Relaxed structures from a DFT study of these cases:
- an O vacancy with added 2 H near the interface of HfO2 on Si(001)
- an O vacancy near the interface of HfO2 on Si(001)

They can include metastable forms and reference structures, such as a clean host or a free molecule. Learned potentials proposed many of the starting structures, and made any amorphous part.

A periodic cell (H6Hf39O89Si104, charge +4), relaxed in r2SCAN:
238
Lattice="10.8885 0 0 0 10.8885 0 -0.3885 -0.5417 31.6355" pbc="T T T"
O 1.311 9.387 0.174
O 1.178 4.179 0.282
Si 7.625 8.405 0.386
Si 0.14 10.513 0.411
Si 5.339 10.724 0.431
Si 2.392 3.106 0.537
Si 7.434 3.203 0.72
Si 5.816 4.995 0.725
Si 10.853 5.218 0.652
Si 2.373 8.247 0.677
Si 1.221 1.349 1.68
Si 9.305 9.509 1.7
Si 6.518 1.367 1.829
Si 9.284 4.05 1.918
Si 3.96 4.137 1.933
Si 6.682 6.822 1.897
Si 3.908 9.523 1.877
Si 1.125 6.779 1.966
Si 7.991 0.017 3.108
Si 10.71 2.637 3.139
Si 2.537 0.05 3.166
Si 5.27 8.159 3.221
Si 10.608 8.187 3.196
Si 5.205 2.691 3.279
Si 2.563 5.475 3.27
Si 8.041 5.505 3.287
Si 9.354 1.322 4.527
Si 1.183 4.034 4.52
Si 1.159 9.542 4.501
Si 6.661 9.538 4.519
Si 3.875 1.334 4.614
Si 6.636 4.082 4.56
Si 3.918 6.823 4.605
Si 9.383 6.824 4.645
Si 5.285 -0.013 5.917
Si 10.695 -0.011 5.916
Si 2.52 2.722 5.942
Si 8.006 2.717 5.901
Si 5.272 5.448 5.943
Si 10.755 5.426 5.926
Si 2.514 8.197 5.909
Si 7.981 8.196 5.938
Si 1.183 1.334 7.268
Si 6.659 1.341 7.267
Si 3.922 4.066 7.277
Si 9.387 4.059 7.254
Si 1.226 6.782 7.282
Si 6.654 6.803 7.277
Si 3.925 9.505 7.256
Si 9.369 9.51 7.291
Si 2.557 -0.011 8.62
Si 5.288 2.713 8.639
Si 10.729 2.718 8.64
Si 8.028 5.44 8.615
Si 10.728 8.147 8.648
Si 5.269 8.157 8.64
Si 8.005 -0.006 8.66
Si 2.58 5.438 8.67
Si 3.915 1.34 9.97
Si 9.397 1.345 9.989
Si 1.229 4.044 10.002
Si 6.685 4.076 9.96
Si 3.965 6.779 10.015
Si 9.397 6.757 9.997
Si 1.231 9.496 9.976
Si 6.633 9.504 9.997
Si -0.109 0.002 11.342
Si 8.046 2.743 11.337
Si 7.986 8.109 11.338
Si 5.259 0.008 11.355
Si 2.57 2.68 11.392
Si -0.116 5.419 11.381
Si 5.332 5.407 11.367
Si 2.582 8.152 11.359
Si 6.626 1.427 12.64
Si 9.389 9.493 12.587
Si 3.979 4.031 12.701
Si 9.441 4.037 12.731
Si 1.284 6.754 12.728
Si 3.896 9.542 12.717
Si 1.22 1.326 12.786
Si 6.677 6.741 12.76
Si 8.017 0.027 13.855
Si -0.159 8.158 13.964
Si 5.245 8.152 14.031
Si 5.315 2.731 14.142
Si 2.671 5.371 14.107
Si 8.092 5.369 14.121
Si 2.583 -0.008 14.189
Si -0.1 2.728 14.176
Si 6.665 9.591 15.186
Si 9.254 1.334 15.324
Si 9.524 6.738 15.394
Si 1.159 9.433 15.426
Si 3.962 1.377 15.546
Si 3.956 6.819 15.497
Si 1.358 4.031 15.554
Si 6.713 4.084 15.56
Si 8.093 8.26 16.42
Si 2.039 7.629 16.646
Si 10.32 10.568 16.556
Si 0.402 5.847 16.736
Si 5.814 5.973 16.729
Si 5.521 0.015 16.76
Si 7.69 2.314 16.826
Si 3.162 3.186 16.882
O 6.85 7.299 17.201
O 9.161 9.42 17.168
O 6.62 1.133 17.324
O 4.973 9.876 17.943
O 10.56 0.373 18.035
H 8.364 2.843 18.036
H 2.278 8.055 18.041
O 2.545 2.161 18.278
O 0.021 5.458 18.256
O 5.487 5.771 18.409
H 3.325 1.599 18.547
H 4.617 5.342 18.509
Hf 5.913 8.082 19.157
O 7.714 8.895 19.227
Hf 9.203 10.209 19.298
Hf 0.942 1.376 19.513
O 1.641 10.273 19.526
O 3.875 7.87 19.622
O 10.588 2.851 19.71
Hf 3.611 9.962 19.716
O 4.317 1.048 19.813
O 8.526 6.066 19.831
O 8.071 0.875 19.885
Hf 10.123 4.844 19.977
O 5.992 2.988 20.098
O 10.083 8.729 20.299
Hf 3.963 3.159 20.41
O 2.497 4.54 20.525
Hf 6.893 4.882 20.616
O 5.504 9.688 20.556
O 6.507 7.091 20.733
O 10.488 0.373 20.775
Hf 6.237 0.872 20.763
O 8.557 3.735 20.765
O 2.105 1.959 21.069
O 4.835 5.045 21.077
Hf 3.302 6.603 21.221
Hf 8.39 7.832 21.192
Hf 9.188 1.948 21.45
Hf 0.837 9.555 21.502
O 0.342 5.275 21.555
O 1.512 7.634 21.603
O 2.939 10.045 21.624
O 7.676 9.825 21.796
O 7.281 1.875 22.212
Hf 1.62 3.808 22.345
O 4.074 2.839 22.358
O 9.119 6.344 22.408
O 4.425 7.665 22.357
O 5.196 0.396 22.591
O -0.226 2.803 22.555
O 6.913 4.888 22.591
Hf 3.153 0.802 22.825
O 10.194 8.726 22.845
Hf 5.699 9.106 22.802
O 3.029 5.425 22.973
Hf 0.147 6.757 23.033
O 1.084 -0.224 23.241
O 7.422 7.964 23.248
Hf 5.005 4.535 23.342
O 9.243 0.752 23.372
O 2.019 2.256 23.706
Hf 8.624 9.749 23.728
Hf 0.196 1.474 24.134
O 0.847 5.031 24.078
Hf 7.857 6.027 24.08
Hf 6.767 1.487 24.154
O 1.616 7.726 24.362
O 6.714 10.354 24.362
O 3.277 -0.285 24.531
O 5.975 3.252 24.494
O 5.742 6.018 24.545
O 9.916 6.661 24.849
O 4.988 8.621 24.775
Hf 2.599 6.004 25.006
O 3.673 4.261 25.133
O 8.544 4.427 25.24
Hf 1.631 9.55 25.34
O 5.113 1.307 25.597
O 0.248 2.864 25.566
O 8.885 9.624 25.704
O 0.712 0.39 25.811
O 8.009 1.52 25.76
Hf 10.511 4.802 25.807
O 7.651 7.072 25.866
Hf 4.734 10.269 25.971
Hf 5.676 7.277 26.14
Hf 4.402 2.993 26.446
O 3.652 6.871 26.503
O 1.402 5.677 26.582
Hf 9.407 7.78 26.616
O 0.353 8.692 26.779
O 3.024 9.5 26.841
Hf 7.797 3.305 26.884
O 5.942 4.217 26.921
O 6.227 9.224 27.06
Hf 8.014 -0.124 27.33
Hf 0.486 1.839 27.4
O 2.517 2.709 27.356
O 9.778 3.396 27.382
O 9.882 5.998 27.528
O 9.815 0.514 27.883
O 4.474 0.34 27.974
O 7.067 1.702 27.996
O 6.132 6.759 28.132
Hf 2.342 6.71 28.166
O 8.887 8.921 28.231
O 1.423 0.243 28.58
O 3.683 5.318 28.687
Hf -0.079 9.745 28.735
O 4.738 2.971 28.773
O 7.824 4.326 28.764
Hf 5.862 4.917 28.903
Hf 3.112 9.961 28.894
Hf 10.099 4.645 29.048
O 0.542 3 29.111
O 1.63 8.498 29.057
O 6.93 -0.421 29.209
Hf 2.517 3.651 29.165
O 1.204 5.4 29.206
O 4.36 8.44 29.237
Hf 6.351 8.502 29.206
Hf 5.635 1.185 29.299
O 7.481 7.375 30.501
O 10.175 10.283 30.539
O 4.39 -0.035 30.649
O 2.787 2.46 30.755
O 5.337 4.895 30.811
H 7.256 2.322 30.876
O 9.752 5.158 30.928
H 2.638 7.029 31.158
O 6.069 9.036 31.581

A periodic cell (H6Hf39O89Si104, charge +4), relaxed in r2SCAN:
238
Lattice="10.8885 0 0 0 10.8885 0 -0.3885 -0.5417 31.6355" pbc="T T T"
O 1.216 4.165 0.239
O 1.319 9.368 0.166
Si 7.642 8.364 0.403
Si 0.152 10.496 0.445
Si 2.409 3.072 0.544
Si 5.347 10.682 0.451
Si 7.436 3.176 0.727
Si -0.004 5.188 0.657
Si 2.375 8.223 0.684
Si 5.817 4.969 0.75
Si 1.24 1.326 1.692
Si 9.317 9.477 1.708
Si 6.531 1.33 1.83
Si 9.31 4.017 1.906
Si 3.966 4.105 1.94
Si 6.695 6.79 1.908
Si 3.916 9.487 1.889
Si 1.139 6.749 1.974
Si 8.008 -0.014 3.107
Si 10.728 2.611 3.142
Si 2.555 0.022 3.173
Si 5.285 8.126 3.227
Si 10.627 8.154 3.2
Si 5.218 2.656 3.276
Si 2.587 5.45 3.274
Si 8.066 5.467 3.28
Si 9.355 1.311 4.527
Si 1.188 4.025 4.524
Si 1.16 9.53 4.507
Si 6.664 9.524 4.521
Si 3.877 1.319 4.622
Si 6.636 4.068 4.553
Si 3.917 6.813 4.615
Si 9.384 6.806 4.646
Si 5.295 -0.032 5.907
Si 10.703 -0.027 5.898
Si 2.527 2.704 5.937
Si 8.012 2.701 5.884
Si 5.284 5.43 5.925
Si 10.763 5.409 5.916
Si 2.525 8.182 5.9
Si 7.989 8.175 5.926
Si 9.37 4.063 7.246
Si 1.16 1.339 7.267
Si 6.647 1.349 7.259
Si 3.913 4.074 7.271
Si 1.212 6.79 7.278
Si 6.638 6.808 7.273
Si 3.912 9.513 7.254
Si 9.357 9.517 7.28
Si 2.554 -0.009 8.591
Si 7.999 -0.008 8.629
Si 5.283 2.715 8.611
Si 10.715 2.717 8.62
Si 2.573 5.436 8.64
Si 8.023 5.442 8.588
Si 10.718 8.149 8.618
Si 5.263 8.159 8.62
Si 3.893 1.36 9.949
Si 6.661 4.098 9.942
Si 9.361 1.362 9.977
Si 1.198 4.067 9.982
Si 3.941 6.791 9.997
Si 9.368 6.782 9.977
Si 1.208 9.516 9.951
Si 6.614 9.53 9.98
Si -0.134 0.009 11.299
Si 5.245 0.036 11.319
Si 2.551 2.697 11.343
Si 8.009 2.753 11.304
Si -0.137 5.44 11.339
Si 5.319 5.426 11.339
Si 7.966 8.128 11.302
Si 2.56 8.159 11.311
Si 6.587 1.461 12.639
Si 9.357 9.518 12.561
Si 1.198 1.35 12.738
Si 3.948 4.048 12.67
Si 9.388 4.079 12.689
Si 1.249 6.789 12.694
Si 6.648 6.78 12.739
Si 3.885 9.548 12.665
Si 7.989 0.053 13.809
Si 10.703 8.177 13.927
Si 2.675 5.421 14.041
Si 5.234 8.195 14.007
Si 2.532 -0.04 14.1
Si -0.153 2.737 14.087
Si 5.274 2.781 14.138
Si 8.062 5.413 14.088
Si 6.669 9.623 15.182
Si 9.248 1.342 15.275
Si 1.259 4.137 15.443
Si 9.505 6.767 15.377
Si 1.134 9.442 15.398
Si 3.988 1.251 15.486
Si 3.933 6.862 15.472
Si 6.692 4.139 15.554
Si 8.105 8.299 16.387
Si 10.327 10.602 16.523
Si 2.592 2.656 16.638
Si 2.021 7.659 16.634
Si 7.71 2.356 16.743
Si 0.368 5.898 16.732
Si 5.803 6.062 16.709
Si 5.564 0.023 16.795
O 6.863 7.357 17.203
O 9.162 9.459 17.168
O 6.6 1.227 17.315
O 10.595 0.415 18.002
H 8.389 2.867 17.965
H 2.262 8.077 18.034
O 5.048 9.918 18.031
O 2.388 2.341 18.221
O 0.023 5.447 18.248
O 5.434 5.94 18.4
H 4.563 5.59 18.622
H 6.401 2.744 19.037
Hf 5.909 8.088 19.176
O 7.684 8.993 19.289
Hf 9.241 10.256 19.259
Hf 1.006 1.428 19.467
O 1.687 10.328 19.532
O 5.929 3.413 19.55
O 3.857 7.885 19.651
O 10.591 2.858 19.799
Hf 3.653 10.037 19.752
O 8.068 0.906 19.868
O 8.582 6.161 19.852
O 4.586 1.029 20.023
Hf 10.131 4.862 19.967
O 10.101 8.766 20.258
Hf 4 3.097 20.439
O 2.538 4.484 20.523
Hf 6.931 5.03 20.646
O 10.486 0.398 20.748
O 8.504 3.763 20.689
O 5.443 9.519 20.695
O 6.544 7.115 20.771
Hf 6.388 0.46 20.956
O 2.182 1.947 21.041
O 4.869 5.003 21.099
Hf 3.276 6.585 21.234
Hf 8.452 7.882 21.214
Hf 9.189 1.986 21.419
O 0.366 5.305 21.529
Hf 0.842 9.589 21.489
O 1.518 7.654 21.616
O 2.947 10.05 21.646
O 7.646 9.877 21.832
O 7.236 1.868 22.178
Hf 1.601 3.811 22.335
O 4.206 2.774 22.365
O 9.121 6.346 22.414
O 4.403 7.56 22.429
O -0.249 2.825 22.566
O 6.935 4.903 22.613
O 5.227 0.271 22.738
O 10.148 8.728 22.789
Hf 3.186 0.776 22.867
O 3.02 5.366 22.97
Hf 0.15 6.769 23.048
Hf 5.651 8.985 22.961
O 1.079 -0.212 23.221
O 7.446 7.983 23.271
O 9.227 0.759 23.368
Hf 5.031 4.523 23.371
O 2.027 2.259 23.664
Hf 8.628 9.76 23.803
Hf 0.198 1.47 24.128
O 0.838 5.029 24.067
Hf 7.877 6.027 24.116
Hf 6.757 1.471 24.171
O 1.617 7.718 24.371
O 6.042 3.257 24.505
O 6.754 10.32 24.47
O 3.265 -0.292 24.578
O 5.765 6.024 24.57
O 4.952 8.601 24.847
O 9.924 6.668 24.859
Hf 2.605 5.984 25.021
O 3.703 4.25 25.149
O 8.558 4.43 25.252
Hf 1.634 9.525 25.399
O 5.102 1.317 25.612
O 0.282 2.854 25.564
O 8.958 9.619 25.736
O 0.695 0.37 25.799
O 8.014 1.506 25.765
Hf 10.526 4.785 25.821
O 7.664 7.09 25.885
Hf 4.731 10.279 26.041
Hf 5.689 7.248 26.213
Hf 4.402 2.99 26.503
O 3.655 6.852 26.515
O 1.411 5.663 26.585
Hf 9.429 7.759 26.661
O 0.377 8.654 26.812
Hf 7.8 3.289 26.893
O 5.953 4.22 26.936
O 3.026 9.49 26.88
O 6.222 9.2 27.09
Hf 8.024 -0.138 27.359
Hf 0.492 1.819 27.411
O 2.523 2.7 27.382
O 9.787 3.375 27.371
O 9.888 5.971 27.537
O 9.819 0.506 27.904
O 4.481 0.325 28.007
O 7.065 1.68 28.002
Hf 2.368 6.704 28.203
O 6.15 6.739 28.172
O 8.901 8.912 28.253
O 1.429 0.229 28.578
O 3.696 5.29 28.694
O 4.758 2.95 28.781
O 7.841 4.295 28.772
Hf -0.073 9.739 28.787
Hf 5.878 4.89 28.942
Hf 3.117 9.95 28.956
O 0.54 2.979 29.114
Hf 10.103 4.618 29.066
O 1.631 8.492 29.087
O 6.939 -0.437 29.226
Hf 2.512 3.636 29.202
O 1.212 5.386 29.204
O 4.335 8.387 29.213
Hf 5.654 1.173 29.346
Hf 6.339 8.488 29.265
O 7.492 7.343 30.505
O 4.395 -0.09 30.646
O 10.188 10.289 30.567
O 2.801 2.409 30.748
O 5.338 4.869 30.827
H 7.216 2.303 30.864
O 9.775 5.141 30.931
H 2.636 7.011 31.156
O 6.068 8.99 31.557

A periodic cell (H6Hf39O89Si104, charge +4), relaxed in r2SCAN:
238
Lattice="10.8885 0 0 0 10.8885 0 -0.3885 -0.5417 31.6355" pbc="T T T"
O 1.296 9.348 0.149
O 1.202 4.143 0.238
Si 7.621 8.34 0.399
Si 0.141 10.488 0.443
Si 2.411 3.066 0.544
Si 5.325 10.653 0.454
Si 7.418 3.163 0.721
Si 5.803 4.957 0.733
Si -0.004 5.178 0.667
Si 2.354 8.213 0.69
Si 1.232 1.315 1.689
Si 9.299 9.466 1.697
Si 6.511 1.315 1.823
Si 9.293 4.008 1.9
Si 3.955 4.103 1.942
Si 6.675 6.771 1.906
Si 3.891 9.474 1.899
Si 1.128 6.738 1.987
Si 7.988 -0.029 3.106
Si 10.711 2.599 3.14
Si 2.532 0.011 3.185
Si 5.265 8.11 3.233
Si 10.605 8.143 3.204
Si 5.2 2.643 3.276
Si 2.575 5.44 3.287
Si 8.044 5.45 3.284
Si 9.334 1.301 4.53
Si 1.167 4.014 4.529
Si 1.134 9.519 4.518
Si 6.642 9.511 4.525
Si 3.857 1.31 4.629
Si 6.615 4.052 4.563
Si 3.898 6.802 4.633
Si 9.361 6.793 4.651
Si 5.271 -0.044 5.915
Si 10.677 -0.037 5.913
Si 2.503 2.693 5.946
Si 7.989 2.686 5.899
Si 5.263 5.414 5.944
Si 10.739 5.397 5.926
Si 2.5 8.172 5.917
Si 7.965 8.163 5.934
Si 1.136 1.332 7.281
Si 6.619 1.334 7.275
Si 3.884 4.059 7.29
Si 9.346 4.052 7.262
Si 1.184 6.778 7.296
Si 6.616 6.8 7.29
Si 3.888 9.507 7.27
Si 9.328 9.505 7.296
Si 2.527 -0.014 8.609
Si 5.251 2.697 8.635
Si 10.69 2.707 8.641
Si 7.999 5.435 8.609
Si 5.237 8.149 8.639
Si 10.687 8.136 8.64
Si 7.967 -0.024 8.651
Si 2.545 5.423 8.662
Si 3.86 1.346 9.987
Si 9.329 1.35 9.994
Si 1.166 4.059 10.012
Si 6.626 4.093 9.956
Si 3.914 6.782 10.018
Si 9.34 6.772 10.013
Si 1.182 9.51 9.966
Si 6.584 9.515 10.012
Si 10.72 -0.009 11.316
Si 7.977 2.752 11.313
Si 7.929 8.108 11.346
Si 2.528 8.151 11.329
Si 5.209 0.011 11.358
Si 2.517 2.694 11.381
Si 5.29 5.418 11.365
Si 10.727 5.434 11.383
Si 6.552 1.465 12.646
Si 9.333 9.499 12.593
Si 3.907 4.064 12.708
Si 9.337 4.078 12.717
Si 1.231 6.795 12.734
Si 3.856 9.502 12.71
Si 1.145 1.34 12.758
Si 6.611 6.755 12.793
Si 7.965 0.063 13.803
Si 10.669 8.153 13.982
Si 2.473 -0.069 14.1
Si 10.669 2.727 14.111
Si 5.256 2.799 14.15
Si 2.667 5.458 14.107
Si 5.179 8.131 14.085
Si 8.027 5.391 14.157
Si 6.658 9.601 15.137
Si 9.17 1.347 15.317
Si 3.953 1.242 15.427
Si 1.177 4.183 15.428
Si 1.098 9.429 15.444
Si 9.478 6.741 15.457
Si 6.65 4.126 15.635
Si 3.946 6.808 15.655
Si 8.07 8.305 16.395
Si 10.276 -0.276 16.532
Si 2.492 2.639 16.511
Si 5.514 -0.019 16.708
Si 1.986 7.651 16.704
Si 7.621 2.328 16.828
Si 0.335 5.884 16.86
Si 5.824 5.961 16.994
O 6.825 7.413 17.199
O 9.119 9.474 17.181
O 6.486 1.184 17.356
O 4.944 9.911 17.935
O 10.522 0.445 18.01
O 2.232 2.378 18.08
H 8.306 2.806 18.054
H 2.155 8.118 18.102
O 0.092 5.415 18.41
O 5.748 5.813 18.64
H 4.768 1.363 18.793
H 2.012 4.958 19.229
Hf 5.967 8.028 19.167
O 7.733 8.916 19.288
Hf 9.214 10.248 19.275
Hf 0.951 1.488 19.414
O 1.665 10.398 19.468
O 4.333 1.16 19.64
O 3.903 7.931 19.61
Hf 3.608 9.936 19.622
O 2.852 4.978 19.713
O 10.492 2.883 19.799
O 8.51 6.147 19.812
O 8.084 0.901 19.911
O 5.929 2.991 20.127
Hf 10.083 4.903 20.146
O 10.131 8.781 20.251
Hf 3.942 3.32 20.356
Hf 6.834 4.978 20.515
O 5.473 9.793 20.555
O 10.519 0.425 20.767
Hf 6.302 0.888 20.831
O 8.477 3.79 20.764
O 2.086 2.356 20.87
O 6.515 7.196 20.861
O 4.795 5.077 21.165
Hf 3.314 6.696 21.201
Hf 8.473 7.843 21.181
Hf 9.239 2.009 21.434
O 0.689 5.199 21.481
Hf 0.823 9.631 21.47
O 2.913 10.223 21.54
O 1.538 7.71 21.55
O 7.671 9.828 21.82
O 7.337 1.889 22.24
O 3.908 2.959 22.338
O 9.313 6.226 22.255
O 4.38 7.781 22.352
O 6.931 4.958 22.538
O 5.214 0.452 22.609
O -0.204 2.811 22.637
Hf 1.692 3.734 22.596
O 10.206 8.674 22.775
Hf 5.797 9.085 22.776
Hf 3.204 0.735 22.933
O 3.011 5.469 22.931
Hf 0.271 6.737 23
O 7.552 7.907 23.233
O 1.087 -0.277 23.281
Hf 5.043 4.571 23.322
O 9.261 0.713 23.369
Hf 8.675 9.706 23.744
O 2.016 2.133 23.783
O 0.887 4.997 24.115
Hf 7.933 5.977 24.053
Hf 0.148 1.402 24.198
Hf 6.837 1.469 24.191
O 1.657 7.706 24.344
O 6.77 10.334 24.318
O 5.936 3.197 24.398
O 3.342 -0.36 24.543
O 5.812 5.994 24.548
O 9.964 6.635 24.794
O 5.095 8.601 24.779
O 3.683 4.25 25.102
Hf 2.653 6.013 25.051
O 8.585 4.395 25.255
Hf 1.652 9.509 25.376
O 5.172 1.268 25.64
O 0.268 2.838 25.576
O 8.921 9.613 25.711
O 0.758 0.365 25.84
O 8.064 1.504 25.786
Hf 10.549 4.791 25.837
O 7.726 7.037 25.837
Hf 4.781 10.223 26.021
Hf 5.764 7.252 26.151
Hf 4.449 2.983 26.439
O 3.728 6.877 26.5
O 1.46 5.7 26.6
Hf 9.461 7.761 26.623
O 0.394 8.664 26.751
O 6.013 4.165 26.904
O 3.051 9.486 26.851
Hf 7.872 3.273 26.964
O 6.273 9.181 27.079
Hf 8.064 -0.167 27.387
Hf 0.545 1.825 27.433
O 2.577 2.683 27.354
O 9.858 3.404 27.414
O 9.932 5.989 27.532
O 9.862 0.506 27.901
O 4.533 0.266 28.012
O 7.135 1.65 28.046
O 6.192 6.723 28.137
Hf 2.487 6.734 28.226
O 8.962 8.903 28.231
O 1.467 0.229 28.597
O 3.776 5.261 28.636
O 4.8 2.912 28.758
O 7.872 4.29 28.786
Hf -0.049 9.734 28.797
Hf 5.918 4.875 28.927
Hf 3.131 9.949 28.942
O 0.627 2.993 29.12
Hf 10.229 4.659 29.084
O 4.271 8.284 29.145
O 1.63 8.493 29.061
O 6.956 -0.493 29.232
Hf 2.604 3.62 29.186
O 1.312 5.4 29.217
Hf 5.69 1.138 29.35
Hf 6.295 8.445 29.261
O 7.459 7.32 30.492
O 4.39 -0.148 30.62
O 10.192 10.296 30.558
O 2.833 2.415 30.757
O 5.332 4.851 30.802
H 7.202 2.284 30.857
O 9.813 5.161 30.927
H 2.624 7.003 31.163
O 6.026 8.947 31.547

A periodic cell (H6Hf39O89Si104, charge +4), relaxed in r2SCAN:
238
Lattice="10.8885 0 0 0 10.8885 0 -0.3885 -0.5417 31.6355" pbc="T T T"
O 1.213 4.165 0.24
O 1.31 9.363 0.152
Si 7.631 8.353 0.403
Si 0.142 10.489 0.445
Si 5.33 10.661 0.443
Si 2.407 3.075 0.556
Si 7.425 3.17 0.726
Si 5.812 4.966 0.738
Si -0.007 5.188 0.66
Si 2.362 8.222 0.694
Si 1.229 1.325 1.693
Si 9.303 9.476 1.71
Si 6.513 1.324 1.824
Si 9.299 4.02 1.906
Si 3.96 4.115 1.944
Si 6.681 6.786 1.909
Si 3.9 9.487 1.899
Si 1.125 6.751 1.985
Si 7.993 -0.013 3.112
Si 10.716 2.614 3.149
Si 2.541 0.026 3.186
Si 5.274 8.127 3.237
Si 10.613 8.157 3.213
Si 5.208 2.658 3.28
Si 2.578 5.456 3.287
Si 8.053 5.466 3.288
Si 9.339 1.318 4.537
Si 1.176 4.03 4.537
Si 1.144 9.536 4.524
Si 6.65 9.529 4.534
Si 3.864 1.327 4.634
Si 6.623 4.07 4.567
Si 3.903 6.82 4.634
Si 9.367 6.809 4.66
Si 5.281 -0.023 5.925
Si 10.687 -0.018 5.918
Si 7.999 2.707 5.905
Si 5.271 5.435 5.947
Si 10.749 5.416 5.935
Si 2.512 8.191 5.923
Si 7.976 8.183 5.944
Si 2.515 2.712 5.955
Si 1.146 1.351 7.29
Si 6.632 1.358 7.284
Si 3.896 4.082 7.298
Si 9.356 4.072 7.272
Si 1.195 6.8 7.304
Si 6.624 6.821 7.297
Si 3.897 9.527 7.28
Si 9.341 9.527 7.304
Si 2.539 0.007 8.621
Si 5.269 2.725 8.643
Si 8.009 5.458 8.617
Si 5.249 8.172 8.65
Si 10.701 8.161 8.649
Si 7.983 0.003 8.66
Si 10.703 2.729 8.652
Si 2.559 5.448 8.672
Si 3.877 1.373 9.99
Si 9.346 1.376 10.01
Si 1.182 4.083 10.022
Si 6.639 4.122 9.973
Si 3.927 6.806 10.033
Si 9.353 6.797 10.016
Si 1.193 9.532 9.983
Si 6.598 9.544 10.018
Si 10.738 0.02 11.338
Si 7.996 2.782 11.328
Si 7.944 8.137 11.347
Si 2.544 8.176 11.348
Si 5.225 0.045 11.365
Si 2.543 2.722 11.387
Si 5.304 5.449 11.388
Si 10.741 5.462 11.387
Si 9.341 9.523 12.603
Si 6.565 1.501 12.66
Si 3.924 4.087 12.732
Si 9.358 4.111 12.73
Si 1.244 6.812 12.749
Si 3.874 9.541 12.719
Si 1.184 1.369 12.77
Si 6.627 6.801 12.804
Si 7.965 0.085 13.811
Si 10.686 8.181 13.986
Si 2.513 -0.031 14.13
Si -0.17 2.768 14.109
Si 2.676 5.473 14.132
Si 5.198 8.186 14.101
Si 5.277 2.83 14.182
Si 8.043 5.436 14.158
Si 6.647 9.67 15.188
Si 9.225 1.369 15.272
Si 1.126 9.449 15.445
Si 3.988 1.274 15.487
Si 1.207 4.191 15.486
Si 9.493 6.778 15.463
Si 6.673 4.187 15.647
Si 3.953 6.852 15.646
Si 8.078 8.348 16.384
Si 10.31 -0.248 16.515
Si 2.542 2.66 16.592
Si 1.996 7.676 16.72
Si 5.559 0.069 16.819
Si 7.716 2.385 16.761
Si 0.342 5.913 16.878
Si 5.823 6.047 16.993
O 6.84 7.479 17.202
O 9.139 9.511 17.174
O 6.598 1.263 17.354
O 10.554 0.483 17.994
H 8.421 2.868 17.979
H 2.171 8.146 18.112
O 5.03 10.004 18.085
O 2.33 2.364 18.172
O 0.083 5.447 18.426
O 5.678 5.986 18.644
H 6.365 2.704 18.982
H 2.03 4.86 19.239
Hf 5.892 8.078 19.181
Hf 9.217 10.281 19.231
O 7.66 9.038 19.319
Hf 0.92 1.514 19.435
O 5.903 3.365 19.512
O 1.688 10.458 19.53
O 2.873 4.887 19.717
O 8.516 6.232 19.749
O 3.83 7.999 19.653
O 10.462 2.916 19.812
Hf 3.632 10.103 19.751
O 8.076 0.933 19.872
O 4.536 1.105 20.107
Hf 10.053 4.944 20.151
O 10.132 8.806 20.182
Hf 3.969 3.176 20.326
Hf 6.821 5.111 20.465
O 8.401 3.833 20.676
O 10.485 0.448 20.784
O 5.382 9.572 20.756
Hf 6.403 0.466 20.932
O 2.063 2.401 20.863
O 6.525 7.218 20.87
O 4.816 4.95 21.14
Hf 3.265 6.633 21.144
Hf 8.511 7.852 21.155
Hf 9.158 2.061 21.394
O 0.709 5.179 21.454
Hf 0.765 9.61 21.505
O 1.522 7.695 21.552
O 2.814 10.236 21.682
O 7.645 9.844 21.834
O 7.219 1.891 22.128
O 9.322 6.155 22.159
O 4.002 2.844 22.34
O 4.369 7.581 22.392
O 6.927 4.992 22.503
O -0.274 2.801 22.641
Hf 1.653 3.686 22.569
O 10.091 8.565 22.653
O 5.327 0.286 22.768
Hf 3.365 0.767 22.93
O 2.999 5.361 22.896
Hf 5.766 8.884 22.869
Hf 0.256 6.689 22.979
O 7.574 7.873 23.227
Hf 5.07 4.506 23.299
O 9.103 0.768 23.392
O 0.778 10.399 23.424
O 1.954 2.007 23.673
Hf 8.689 9.691 23.769
Hf 6.864 1.4 24.132
O 0.868 4.955 24.093
Hf 7.914 5.94 24.051
Hf 0.089 1.351 24.189
O 6.07 3.177 24.344
O 1.636 7.645 24.334
O 6.833 10.236 24.424
O 3.266 -0.367 24.538
O 5.8 5.961 24.551
O 9.937 6.598 24.755
O 5.024 8.56 24.789
Hf 2.656 5.951 25.009
O 3.692 4.162 25.085
O 8.573 4.367 25.236
Hf 1.598 9.483 25.352
O 5.122 1.266 25.562
O 0.273 2.802 25.554
O 9.022 9.591 25.702
O 8.048 1.454 25.798
Hf 10.537 4.745 25.815
O 7.707 7.031 25.825
O 0.742 0.355 25.866
Hf 4.748 10.216 26.002
Hf 5.742 7.215 26.174
Hf 4.403 2.924 26.479
O 3.708 6.814 26.481
O 1.45 5.643 26.559
Hf 9.456 7.722 26.618
O 0.406 8.589 26.77
O 3.039 9.458 26.841
Hf 7.832 3.241 26.919
O 5.967 4.13 26.893
O 6.243 9.156 27.062
Hf 8.045 -0.178 27.357
Hf 0.513 1.791 27.431
O 2.536 2.665 27.376
O 9.822 3.353 27.382
O 9.915 5.941 27.502
O 9.834 0.469 27.913
O 4.508 0.285 27.974
O 7.102 1.637 28.028
O 6.178 6.692 28.139
Hf 2.418 6.692 28.181
O 8.935 8.863 28.214
O 1.441 0.198 28.602
O 3.727 5.253 28.658
O 4.771 2.902 28.769
O 7.852 4.269 28.756
Hf -0.065 9.7 28.799
Hf 5.883 4.843 28.919
Hf 3.124 9.917 28.913
O 0.57 2.967 29.13
Hf 10.153 4.611 29.066
O 1.633 8.461 29.062
O 6.943 -0.5 29.206
Hf 2.541 3.613 29.202
O 1.249 5.376 29.183
O 4.307 8.309 29.16
Hf 5.667 1.123 29.339
Hf 6.317 8.434 29.254
O 7.483 7.328 30.501
O 4.391 -0.139 30.611
O 10.175 10.265 30.558
O 2.814 2.411 30.763
O 5.353 4.853 30.803
H 7.2 2.292 30.86
O 9.795 5.141 30.917
H 2.63 7.005 31.171
O 6.041 8.961 31.544
